Computed properties of RaBi2O6 (P-31m)

This crystal was modelled from RaAs2O6 (P-31m; itself a constructed crystal) by replacing As by Bi.

Method
The geometry is from r2SCAN (our DFT code, 540 eV cutoff) under symmetry constraints. Single-point runs followed with the hybrid HSE06 (our DFT code). Values from PBEsol (our DFT code) and the machine-learned potential PET-MAD-S 1.6 follow a separate relaxation.

Computing times, on virtual CPUs of a shared AMD EPYC server
Method | k-points | One run
r2SCAN (our DFT code) | 5×5×4 | 33 s on 1 CPU
PBEsol (our DFT code) | 5×5×4 | 34 s on 1 CPU
r2SCAN+D3(BJ) (our DFT code) | 5×5×4 | 21 s on 1 CPU
TASK (VASP) | 5×5×4 | not given
revPBE0 (VASP) | 3×3×2 | not given
HSE06 (our DFT code) | 3×3×2 | 60 s on 1 CPU
PET-MAD-S 1.6 | n/a | under 1 s on 1 CPU
One run is the wall time to compute the 9-atom cell from scratch, at fixed geometry with those k-points, plus any analysis of its bands, orbitals and charges, which differs between methods.

Spin-orbit coupling is left out of the properties listed below, though the crystal holds Bi and Ra.

Structure
The crystal is trigonal, P-31m (No. 162), with a = 5.623 Å, c = 5.965 Å. Its sites are O 6k (0, 0.3850, 0.300); Bi 2d (1/3, 2/3, 1/2); Ra 1a (0, 0, 0). Ra has 6 O at 2.81 Å; Bi has 6 O at 2.12 Å.

Stability
At 0 K, r2SCAN finds no imaginary vibration at the zone centre.

Properties
Property | r2SCAN | HSE06 | PBEsol | PET-MAD-S 1.6
Band gap (eV) | 1.78 | 2.65 | 1.34 | n/a
Formation energy (eV/atom) | −1.471 | n/a | −1.400 | n/a
Volume per atom (Å³) | 18.15 | n/a | 17.97 | 17.77
Mean static permittivity | 11.3 | n/a | 12.2 | n/a
Bulk modulus (GPa) | n/a | n/a | 73 | 69
Harmonic-mean electron mass (m_e) | 0.410 | n/a | 0.380 | n/a

In r2SCAN the gap is indirect; the valence edge is mainly O p; the conduction edge is mainly O p and Bi s. TASK in the program VASP disagrees on the harmonic-mean electron mass, giving 0.554 m_e. revPBE0 typically makes a semiconductor's gap 0.6 eV too wide. The hybrid revPBE0 in the program VASP disagrees on the band gap, giving 3.40 eV.